Relaxed structures from a DFT study of these cases:
- HfCl4 adsorbed on Si(100)-(2×1), with one Cl on each dimer atom
- the reaction HfCl4 → HfCl4 (which only trades Cl with the surface, and is left with no bond to it) on Si(100)-(2×1), with one Cl on each dimer atom
- the reaction HfCl4 → HfCl3* + Cl* (opening one of the surface's Si-Si bonds) on Si(100)-(2×1), with one Cl on each dimer atom

They can include metastable forms and reference structures, such as a clean host or a free molecule. Learned potentials proposed many of the starting structures, and made any amorphous part.

A slab (Cl12H16HfSi56), relaxed in r2SCAN+rVV10 with the first 32 atoms held:
85
Lattice="10.8715 0 0 0 10.8715 0 0 0 30" pbc="T T F"
H 0.805 0.805 6.004
H 6.24 0.804 6
H 1.913 1.913 6.004
H 7.35 1.914 6
H 3.523 3.523 6.004
H 8.958 3.522 6
H 4.63 4.63 6.004
H 10.068 4.632 6
H 0.804 6.24 6
H 6.241 6.241 6.004
H 7.348 7.348 6.004
H 1.914 7.35 6
H 3.522 8.958 6
H 8.959 8.959 6.004
H 4.632 10.068 6
H 10.066 10.066 6.004
Si 0 0 6.927
Si 5.436 0 6.927
Si 2.718 2.718 6.927
Si 8.154 2.718 6.927
Si 0 5.436 6.927
Si 5.436 5.436 6.927
Si 2.718 8.154 6.927
Si 8.154 8.154 6.927
Si 4.077 1.359 8.286
Si 9.513 1.359 8.286
Si 1.359 4.077 8.286
Si 6.795 4.077 8.286
Si 4.077 6.795 8.286
Si 9.513 6.795 8.286
Si 1.359 9.513 8.286
Si 6.795 9.513 8.286
Si 8.132 0.022 9.644
Si 5.458 2.696 9.642
Si 10.849 2.74 9.643
Si 8.176 5.414 9.642
Si 2.696 5.458 9.643
Si 0.021 8.133 9.643
Si 5.414 8.176 9.643
Si 2.74 10.85 9.642
Si 1.358 1.357 10.922
Si 4.077 4.076 10.921
Si 6.797 6.796 10.922
Si 9.512 9.513 10.924
Si 6.795 1.359 11.078
Si 9.511 4.077 11.077
Si 1.358 6.796 11.077
Si 4.077 9.514 11.077
Si 0 -0.001 12.247
Si 2.719 2.715 12.241
Si 5.439 5.435 12.241
Si 8.154 8.154 12.247
Si 5.435 0.001 12.476
Si 8.153 2.719 12.476
Si 10.869 5.438 12.473
Si 2.716 8.156 12.473
Si 9.578 1.294 13.727
Si 4.01 1.425 13.727
Si 1.422 4.008 13.717
Si 6.729 4.144 13.727
Si 4.145 6.732 13.716
Si 9.447 6.861 13.73
Si 6.86 9.448 13.727
Si 1.293 9.578 13.73
Si 2.213 0.505 14.943
Si 0.503 2.217 14.94
Si 4.931 3.223 14.94
Si 3.22 4.934 14.918
Si 7.649 5.94 14.943
Si 5.937 7.651 14.939
Si 10.369 8.657 14.946
Si 8.658 10.368 14.94
Cl 2.667 5.487 16.832
Cl 2.71 0.011 16.878
Cl 0.005 2.725 16.871
Cl 5.427 2.727 16.874
Cl 8.144 5.443 16.877
Cl 5.429 8.148 16.87
Cl 10.865 8.16 16.881
Cl 8.158 10.867 16.874
Cl 2.692 2.779 19.52
Cl 5.384 5.454 19.522
Cl 1.747 6.422 20.052
Hf 3.356 4.803 20.396
Cl 3.619 4.539 22.663

A slab (Cl12H16HfSi56), relaxed in r2SCAN+rVV10 with the first 32 atoms held:
85
Lattice="10.8715 0 0 0 10.8715 0 0 0 30" pbc="T T F"
H 0.805 0.805 6.004
H 6.24 0.804 6
H 1.913 1.913 6.004
H 7.35 1.914 6
H 3.523 3.523 6.004
H 8.958 3.522 6
H 4.63 4.63 6.004
H 10.068 4.632 6
H 0.804 6.24 6
H 6.241 6.241 6.004
H 7.348 7.348 6.004
H 1.914 7.35 6
H 3.522 8.958 6
H 8.959 8.959 6.004
H 4.632 10.068 6
H 10.066 10.066 6.004
Si 0 0 6.927
Si 5.436 0 6.927
Si 2.718 2.718 6.927
Si 8.154 2.718 6.927
Si 0 5.436 6.927
Si 5.436 5.436 6.927
Si 2.718 8.154 6.927
Si 8.154 8.154 6.927
Si 4.077 1.359 8.286
Si 9.513 1.359 8.286
Si 1.359 4.077 8.286
Si 6.795 4.077 8.286
Si 4.077 6.795 8.286
Si 9.513 6.795 8.286
Si 1.359 9.513 8.286
Si 6.795 9.513 8.286
Si 8.132 0.022 9.642
Si 5.458 2.696 9.643
Si 10.85 2.739 9.643
Si 8.175 5.415 9.643
Si 2.696 5.458 9.642
Si 0.022 8.132 9.643
Si 5.414 8.176 9.642
Si 2.739 10.85 9.644
Si 1.358 1.358 10.924
Si 4.075 4.077 10.922
Si 6.794 6.796 10.922
Si 9.513 9.515 10.921
Si 6.795 1.357 11.077
Si 9.513 4.076 11.076
Si 1.361 6.795 11.077
Si 4.077 9.512 11.078
Si 0 -0.001 12.247
Si 2.716 2.719 12.245
Si 5.434 5.438 12.243
Si 8.153 8.158 12.241
Si 5.436 -0.001 12.475
Si 8.155 2.715 12.472
Si 0.002 5.435 12.472
Si 2.718 8.153 12.477
Si 9.579 1.293 13.728
Si 4.01 1.423 13.724
Si 1.424 4.011 13.728
Si 6.726 4.138 13.718
Si 4.143 6.728 13.729
Si 9.45 6.864 13.715
Si 6.861 9.447 13.728
Si 1.292 9.576 13.729
Si 2.215 0.502 14.94
Si 0.504 2.214 14.943
Si 4.932 3.22 14.937
Si 3.221 4.931 14.942
Si 7.652 5.937 14.916
Si 5.942 7.648 14.942
Si 10.365 8.656 14.943
Si 8.656 10.369 14.943
Cl 8.213 5.425 16.837
Cl 2.717 0.004 16.873
Cl 8.161 -0.001 16.876
Cl 0.006 2.704 16.879
Cl 5.445 2.718 16.865
Cl 2.723 5.425 16.876
Cl 5.464 8.133 16.883
Cl 10.853 8.153 16.878
Cl 8.126 2.809 19.448
Cl 5.409 5.447 19.542
Cl 9.013 6.408 20.215
Hf 7.414 4.765 20.442
Cl 7.098 4.362 22.683

A slab (Cl12H16HfSi56), relaxed in r2SCAN+rVV10 with the first 32 atoms held:
85
Lattice="10.8715 0 0 0 10.8715 0 0 0 30" pbc="T T F"
H 0.805 0.805 6.004
H 6.24 0.804 6
H 1.913 1.913 6.004
H 7.35 1.914 6
H 3.523 3.523 6.004
H 8.958 3.522 6
H 4.63 4.63 6.004
H 10.068 4.632 6
H 0.804 6.24 6
H 6.241 6.241 6.004
H 7.348 7.348 6.004
H 1.914 7.35 6
H 3.522 8.958 6
H 8.959 8.959 6.004
H 4.632 10.068 6
H 10.066 10.066 6.004
Si 0 0 6.927
Si 5.436 0 6.927
Si 2.718 2.718 6.927
Si 8.154 2.718 6.927
Si 0 5.436 6.927
Si 5.436 5.436 6.927
Si 2.718 8.154 6.927
Si 8.154 8.154 6.927
Si 4.077 1.359 8.286
Si 9.513 1.359 8.286
Si 1.359 4.077 8.286
Si 6.795 4.077 8.286
Si 4.077 6.795 8.286
Si 9.513 6.795 8.286
Si 1.359 9.513 8.286
Si 6.795 9.513 8.286
Si 8.132 0.022 9.644
Si 5.458 2.696 9.642
Si 10.85 2.74 9.643
Si 8.176 5.414 9.642
Si 2.696 5.458 9.643
Si 0.021 8.133 9.643
Si 5.414 8.176 9.643
Si 2.74 10.85 9.642
Si 1.359 1.357 10.921
Si 4.078 4.076 10.921
Si 6.797 6.796 10.921
Si 9.513 9.513 10.924
Si 6.794 1.36 11.078
Si 9.511 4.077 11.077
Si 1.358 6.796 11.076
Si 4.077 9.514 11.077
Si 0.001 -0.001 12.246
Si 2.719 2.715 12.241
Si 5.439 5.435 12.241
Si 8.155 8.153 12.246
Si 5.435 0.002 12.476
Si 8.153 2.719 12.476
Si 10.869 5.438 12.472
Si 2.716 8.157 12.473
Si 9.578 1.294 13.725
Si 4.01 1.426 13.728
Si 1.422 4.008 13.715
Si 6.729 4.145 13.728
Si 4.146 6.732 13.715
Si 9.447 6.861 13.73
Si 6.86 9.448 13.725
Si 1.293 9.579 13.73
Si 2.213 0.506 14.943
Si 0.502 2.218 14.938
Si 4.931 3.223 14.941
Si 3.22 4.934 14.916
Si 7.649 5.942 14.943
Si 5.937 7.652 14.938
Si 10.368 8.658 14.945
Si 8.657 10.369 14.94
Cl 2.667 5.487 16.83
Cl 2.707 0.013 16.879
Cl 8.155 -0.001 16.872
Cl 0.002 2.727 16.867
Cl 5.422 2.733 16.878
Cl 8.141 5.448 16.879
Cl 5.427 8.151 16.868
Cl 10.864 8.163 16.88
Cl 2.682 2.787 19.527
Cl 5.347 5.488 19.536
Cl 1.688 6.426 20.021
Hf 3.312 4.828 20.388
Cl 3.547 4.59 22.662

A slab (Cl12H16HfSi56), relaxed in r2SCAN+rVV10 with the first 32 atoms held:
85
Lattice="10.8715 0 0 0 10.8715 0 0 0 30" pbc="T T F"
H 0.805 0.805 6.004
H 6.24 0.804 6
H 1.913 1.913 6.004
H 7.35 1.914 6
H 3.523 3.523 6.004
H 8.958 3.522 6
H 4.63 4.63 6.004
H 10.068 4.632 6
H 0.804 6.24 6
H 6.241 6.241 6.004
H 7.348 7.348 6.004
H 1.914 7.35 6
H 3.522 8.958 6
H 8.959 8.959 6.004
H 4.632 10.068 6
H 10.066 10.066 6.004
Si 0 0 6.927
Si 5.436 0 6.927
Si 2.718 2.718 6.927
Si 8.154 2.718 6.927
Si 0 5.436 6.927
Si 5.436 5.436 6.927
Si 2.718 8.154 6.927
Si 8.154 8.154 6.927
Si 4.077 1.359 8.286
Si 9.513 1.359 8.286
Si 1.359 4.077 8.286
Si 6.795 4.077 8.286
Si 4.077 6.795 8.286
Si 9.513 6.795 8.286
Si 1.359 9.513 8.286
Si 6.795 9.513 8.286
Si 8.139 0.016 9.643
Si 5.453 2.702 9.641
Si 10.855 2.735 9.643
Si 8.169 5.42 9.641
Si 2.697 5.465 9.644
Si 0.03 8.131 9.644
Si 5.407 8.176 9.645
Si 2.739 10.842 9.644
Si 1.358 1.343 10.926
Si 4.077 4.09 10.928
Si 6.782 6.795 10.927
Si 9.527 9.513 10.926
Si 6.783 1.35 11.061
Si 9.522 4.089 11.061
Si 1.38 6.817 11.089
Si 4.056 9.492 11.09
Si 2.72 2.713 12.229
Si 8.159 8.15 12.231
Si 5.415 5.458 12.274
Si 0.021 10.85 12.273
Si 8.152 2.719 12.422
Si 0.014 5.457 12.458
Si 5.415 10.857 12.456
Si 2.71 8.161 12.552
Si 9.562 1.309 13.674
Si 3.999 1.407 13.711
Si 1.424 4.018 13.696
Si 6.744 4.128 13.679
Si 9.464 6.872 13.714
Si 6.855 9.448 13.696
Si 4.138 6.734 13.836
Si 1.283 9.587 13.84
Si 0.449 2.256 14.901
Si 4.99 3.166 14.905
Si 3.256 4.833 14.927
Si 7.703 5.882 14.906
Si 6.037 7.616 14.928
Si 8.612 10.426 14.904
Si 2.183 0.589 14.977
Si 10.279 8.691 14.979
Cl 2.768 8.092 16.323
Cl 8.101 0.126 16.812
Cl 5.528 2.704 16.831
Cl 10.747 2.762 16.81
Cl 8.168 5.343 16.832
Cl 2.657 0.449 16.971
Cl 2.719 4.921 16.958
Cl 5.941 8.154 16.956
Cl 10.415 8.223 16.975
Hf 3.513 7.338 18.475
Cl 5.071 5.795 19.254
Cl 1.568 6.781 19.578
Cl 4.055 9.288 19.576

A slab (Cl12H16HfSi56), relaxed in r2SCAN+rVV10 with the first 32 atoms held:
85
Lattice="10.8715 0 0 0 10.8715 0 0 0 30" pbc="T T F"
H 0.805 0.805 6.004
H 6.24 0.804 6
H 1.913 1.913 6.004
H 7.35 1.914 6
H 3.523 3.523 6.004
H 8.958 3.522 6
H 4.63 4.63 6.004
H 10.068 4.632 6
H 0.804 6.24 6
H 6.241 6.241 6.004
H 7.348 7.348 6.004
H 1.914 7.35 6
H 3.522 8.958 6
H 8.959 8.959 6.004
H 4.632 10.068 6
H 10.066 10.066 6.004
Si 0 0 6.927
Si 5.436 0 6.927
Si 2.718 2.718 6.927
Si 8.154 2.718 6.927
Si 0 5.436 6.927
Si 5.436 5.436 6.927
Si 2.718 8.154 6.927
Si 8.154 8.154 6.927
Si 4.077 1.359 8.286
Si 9.513 1.359 8.286
Si 1.359 4.077 8.286
Si 6.795 4.077 8.286
Si 4.077 6.795 8.286
Si 9.513 6.795 8.286
Si 1.359 9.513 8.286
Si 6.795 9.513 8.286
Si 8.132 0.022 9.644
Si 5.458 2.696 9.642
Si 10.85 2.74 9.643
Si 8.176 5.414 9.642
Si 2.696 5.458 9.643
Si 0.021 8.133 9.643
Si 5.414 8.176 9.643
Si 2.74 10.85 9.642
Si 1.358 1.357 10.921
Si 4.078 4.076 10.921
Si 6.797 6.796 10.921
Si 9.513 9.513 10.924
Si 6.795 1.36 11.078
Si 9.512 4.077 11.077
Si 1.358 6.796 11.077
Si 4.077 9.514 11.077
Si 0 0 12.246
Si 2.719 2.715 12.24
Si 5.439 5.435 12.24
Si 8.154 8.154 12.247
Si 5.436 0.001 12.475
Si 8.153 2.719 12.475
Si 10.869 5.438 12.473
Si 2.716 8.156 12.473
Si 9.578 1.294 13.726
Si 4.009 1.425 13.726
Si 1.422 4.008 13.715
Si 6.729 4.145 13.726
Si 4.146 6.732 13.715
Si 9.447 6.861 13.729
Si 6.86 9.448 13.726
Si 1.293 9.579 13.729
Si 2.213 0.505 14.942
Si 0.503 2.217 14.939
Si 4.932 3.222 14.939
Si 3.221 4.933 14.915
Si 7.649 5.941 14.943
Si 5.937 7.651 14.939
Si 10.368 8.658 14.944
Si 8.657 10.369 14.94
Cl 2.666 5.487 16.828
Cl 2.709 0.011 16.878
Cl 0.005 2.726 16.869
Cl 5.429 2.726 16.873
Cl 8.143 5.446 16.878
Cl 5.428 8.149 16.869
Cl 10.861 8.165 16.881
Cl 8.158 10.867 16.874
Cl 2.686 2.785 19.522
Cl 5.364 5.473 19.523
Cl 1.715 6.429 20.023
Hf 3.33 4.821 20.384
Cl 3.576 4.575 22.656

A slab (Cl12H16HfSi56), relaxed in r2SCAN+rVV10 with the first 32 atoms held:
85
Lattice="10.8715 0 0 0 10.8715 0 0 0 30" pbc="T T F"
H 0.805 0.805 6.004
H 6.24 0.804 6
H 1.913 1.913 6.004
H 7.35 1.914 6
H 3.523 3.523 6.004
H 8.958 3.522 6
H 4.63 4.63 6.004
H 10.068 4.632 6
H 0.804 6.24 6
H 6.241 6.241 6.004
H 7.348 7.348 6.004
H 1.914 7.35 6
H 3.522 8.958 6
H 8.959 8.959 6.004
H 4.632 10.068 6
H 10.066 10.066 6.004
Si 0 0 6.927
Si 5.436 0 6.927
Si 2.718 2.718 6.927
Si 8.154 2.718 6.927
Si 0 5.436 6.927
Si 5.436 5.436 6.927
Si 2.718 8.154 6.927
Si 8.154 8.154 6.927
Si 4.077 1.359 8.286
Si 9.513 1.359 8.286
Si 1.359 4.077 8.286
Si 6.795 4.077 8.286
Si 4.077 6.795 8.286
Si 9.513 6.795 8.286
Si 1.359 9.513 8.286
Si 6.795 9.513 8.286
Si 8.132 0.022 9.644
Si 5.458 2.696 9.642
Si 10.849 2.74 9.643
Si 8.176 5.414 9.641
Si 2.696 5.458 9.643
Si 0.021 8.133 9.643
Si 5.414 8.176 9.643
Si 2.74 10.85 9.642
Si 1.358 1.357 10.921
Si 4.077 4.076 10.921
Si 6.797 6.795 10.921
Si 9.513 9.514 10.924
Si 6.795 1.359 11.079
Si 9.51 4.077 11.077
Si 1.358 6.796 11.076
Si 4.077 9.515 11.077
Si 0 0.001 12.248
Si 2.718 2.714 12.24
Si 5.44 5.434 12.24
Si 8.153 8.155 12.246
Si 5.435 0.001 12.476
Si 8.152 2.719 12.477
Si 10.868 5.438 12.471
Si 2.716 8.158 12.472
Si 9.578 1.295 13.728
Si 4.009 1.425 13.728
Si 1.42 4.008 13.714
Si 6.728 4.143 13.729
Si 4.147 6.734 13.712
Si 9.447 6.862 13.727
Si 6.859 9.447 13.727
Si 1.293 9.579 13.73
Si 2.213 0.504 14.944
Si 0.504 2.217 14.941
Si 4.926 3.225 14.941
Si 3.218 4.937 14.91
Si 7.651 5.94 14.94
Si 5.937 7.65 14.94
Si 10.367 8.658 14.944
Si 8.656 10.37 14.94
Cl 2.666 5.488 16.822
Cl 2.705 0.011 16.881
Cl 8.154 -0.001 16.872
Cl 0.019 2.723 16.876
Cl 5.398 2.739 16.884
Cl 8.161 5.44 16.87
Cl 5.422 8.142 16.871
Cl 10.862 8.166 16.88
Cl 5.585 5.394 19.509
Cl 2.337 7.315 19.798
Cl 2.324 3.504 19.878
Hf 3.481 5.416 20.439
Cl 3.715 5.468 22.725

A slab (Cl12H16HfSi56), relaxed in r2SCAN+rVV10 with the first 32 atoms held:
85
Lattice="10.8715 0 0 0 10.8715 0 0 0 32.5" pbc="T T F"
H 0.805 0.805 6.004
H 6.24 0.804 6
H 1.913 1.913 6.004
H 7.35 1.914 6
H 3.523 3.523 6.004
H 8.958 3.522 6
H 4.63 4.63 6.004
H 10.068 4.632 6
H 0.804 6.24 6
H 6.241 6.241 6.004
H 7.348 7.348 6.004
H 1.914 7.35 6
H 3.522 8.958 6
H 8.959 8.959 6.004
H 4.632 10.068 6
H 10.066 10.066 6.004
Si 0 0 6.927
Si 5.436 0 6.927
Si 2.718 2.718 6.927
Si 8.154 2.718 6.927
Si 0 5.436 6.927
Si 5.436 5.436 6.927
Si 2.718 8.154 6.927
Si 8.154 8.154 6.927
Si 4.077 1.359 8.286
Si 9.513 1.359 8.286
Si 1.359 4.077 8.286
Si 6.795 4.077 8.286
Si 4.077 6.795 8.286
Si 9.513 6.795 8.286
Si 1.359 9.513 8.286
Si 6.795 9.513 8.286
Si 8.132 0.022 9.643
Si 5.458 2.696 9.642
Si 10.85 2.74 9.643
Si 8.175 5.415 9.643
Si 2.696 5.458 9.643
Si 0.022 8.132 9.642
Si 5.414 8.176 9.644
Si 2.74 10.85 9.642
Si 1.359 1.358 10.921
Si 4.079 4.078 10.921
Si 6.795 6.795 10.924
Si 9.512 9.51 10.922
Si 6.793 1.359 11.077
Si 9.512 4.078 11.077
Si 1.359 6.796 11.077
Si 4.077 9.513 11.078
Si 2.72 2.718 12.241
Si 5.437 5.435 12.247
Si 8.153 8.153 12.247
Si 0.001 10.868 12.241
Si 5.435 0.001 12.476
Si 8.151 2.72 12.473
Si 10.87 5.438 12.473
Si 2.718 8.155 12.475
Si 9.575 1.29 13.715
Si 4.011 1.427 13.727
Si 1.427 4.014 13.716
Si 6.729 4.143 13.73
Si 4.142 6.73 13.726
Si 9.446 6.86 13.73
Si 6.859 9.448 13.727
Si 1.292 9.578 13.727
Si 2.213 0.505 14.939
Si 0.502 2.215 14.917
Si 4.93 3.223 14.944
Si 3.218 4.934 14.939
Si 7.65 5.939 14.946
Si 5.938 7.651 14.941
Si 10.367 8.658 14.943
Si 8.657 10.37 14.939
Cl 10.819 2.763 16.831
Cl 2.709 0.012 16.874
Cl 8.16 0.006 16.871
Cl 5.422 2.728 16.879
Cl 2.709 5.432 16.869
Cl 8.144 5.445 16.882
Cl 5.438 8.149 16.875
Cl 10.862 8.164 16.878
Cl 0.007 0.013 19.532
Cl 2.607 2.777 19.536
Cl 9.802 3.618 20.047
Hf 0.597 2.062 20.403
Cl 0.857 1.817 22.673
